Relaxed crystal structures

Ba2HfTiO6 (P4/mmm), relaxed in r2SCAN:
{"group": "P4/mmm", "cell": {"a": 5.763, "c": 4.108}, "sites": [["Ba", "2f", 0, 0.5, 0], ["Hf", "1b", 0, 0, 0.5], ["Ti", "1d", 0.5, 0.5, 0.5], ["O", "1a", 0, 0, 0], ["O", "1c", 0.5, 0.5, 0], ["O", "4k", 0.257, 0.257, 0.5]]}

HfTi2N4 (Pnma), relaxed in r2SCAN:
{"group": "Pnma", "cell": {"a": 9.014, "b": 2.992, "c": 10.614}, "sites": [["Hf", "4c", 0.7549, 0.25, 0.6557], ["Ti", "4c", 0.42, 0.25, 0.1071], ["Ti", "4c", 0.4271, 0.25, 0.6099], ["N", "4c", 0.2057, 0.25, 0.1863], ["N", "4c", 0.133, 0.25, 0.466], ["N", "4c", 0.5308, 0.25, 0.785], ["N", "4c", 0.4152, 0.25, 0.4213]]}

HfTiInN (P-3m1), relaxed in r2SCAN:
{"group": "P-3m1", "cell": {"a": 3.164, "c": 14.38}, "sites": [["Hf", "2d", "1/3", "2/3", 0.089], ["Ti", "2d", "1/3", "2/3", 0.4261], ["In", "2d", "1/3", "2/3", 0.7377], ["N", "1a", 0, 0, 0], ["N", "1b", 0, 0, 0.5]]}

HfTiInN (P63mc), no spin, relaxed in r2SCAN:
{"group": "P6_3mc", "cell": {"a": 3.151, "c": 14.458}, "sites": [["Hf", "2b", "1/3", "2/3", 0.089], ["Ti", "2b", "1/3", "2/3", 0.4245], ["In", "2b", "1/3", "2/3", 0.762], ["N", "2a", 0, 0, -0.0011]]}
